Relaxed crystal structures

Li2LaZn2Si2 (R-3m), relaxed in r2SCAN:
{"group": "R-3m", "cell": {"a": 4.204, "c": 24.67}, "sites": [["Li", "6c", 0, 0, 0.1421], ["La", "3a", 0, 0, 0], ["Zn", "6c", 0, 0, 0.4287], ["Si", "6c", 0, 0, 0.2507]]}

LiCa2Si2 (C2/m), relaxed in r2SCAN:
{"group": "C2/m", "cell": {"a": 10.921, "b": 4.386, "c": 10.648, "beta": 118.41}, "sites": [["Li", "4i", 0.2257, 0, 0.3685], ["Ca", "4i", 0.3109, 0, 0.8947], ["Ca", "4i", 0.4876, 0, 0.6715], ["Si", "4i", 0.0136, 0, 0.8938], ["Si", "4i", 0.1225, 0, 0.5658]]}

Li2CaAl2Si2 (R-3m), relaxed in r2SCAN:
{"group": "R-3m", "cell": {"a": 4.214, "c": 24.586}, "sites": [["Li", "6c", 0, 0, 0.1479], ["Ca", "3a", 0, 0, 0], ["Al", "6c", 0, 0, 0.4414], ["Si", "6c", 0, 0, 0.2551]]}
